Relaxed crystal structures

La8O8Te3Se (P4/mmm), relaxed in r2SCAN:
{"group": "P4/mmm", "cell": {"a": 4.105, "c": 26.145}, "sites": [["La", "2g", 0, 0, 0.1727], ["La", "2g", 0, 0, 0.3331], ["La", "2h", 0.5, 0.5, 0.0802], ["La", "2h", 0.5, 0.5, 0.4255], ["O", "4i", 0, 0.5, 0.1265], ["O", "4i", 0, 0.5, 0.3793], ["Te", "1a", 0, 0, 0], ["Te", "2h", 0.5, 0.5, 0.2529], ["Se", "1b", 0, 0, 0.5]]}

LuYO2Te (P4/nmm), relaxed in r2SCAN:
{"group": "P4/nmm", "origin": 1, "cell": {"a": 3.885, "c": 12.345}, "sites": [["O", "2a", 0, 0, 0], ["O", "2b", 0, 0, 0.5], ["Y", "2c", 0, 0.5, 0.0889], ["Lu", "2c", 0, 0.5, 0.4158], ["Te", "2c", 0, 0.5, 0.7458]]}

LuYO2Te (P-3m1), relaxed in r2SCAN:
{"group": "P-3m1", "cell": {"a": 3.863, "c": 14.262}, "sites": [["Y", "2d", "1/3", "2/3", 0.901], ["O", "2d", "1/3", "2/3", 0.0604], ["Lu", "2d", "1/3", "2/3", 0.4048], ["O", "2d", "1/3", "2/3", 0.5587], ["Te", "2c", 0, 0, 0.2544]]}

LaYO2Te (P4/nmm), relaxed in r2SCAN:
{"group": "P4/nmm", "origin": 1, "cell": {"a": 4.023, "c": 12.853}, "sites": [["O", "2a", 0, 0, 0], ["O", "2b", 0, 0, 0.5], ["Y", "2c", 0, 0.5, 0.0804], ["La", "2c", 0, 0.5, 0.4031], ["Te", "2c", 0, 0.5, 0.7624]]}

LaAcO2Te (P4/mmm), relaxed in r2SCAN:
{"group": "P4/mmm", "cell": {"a": 4.194, "c": 26.806}, "sites": [["Te", "1a", 0, 0, 0], ["Ac", "2h", 0.5, 0.5, 0.0805], ["O", "4i", 0, 0.5, 0.1287], ["Ac", "2g", 0, 0, 0.1769], ["Te", "2h", 0.5, 0.5, 0.2579], ["La", "2g", 0, 0, 0.3353], ["O", "4i", 0, 0.5, 0.3787], ["La", "2h", 0.5, 0.5, 0.4222], ["Te", "1b", 0, 0, 0.5]]}
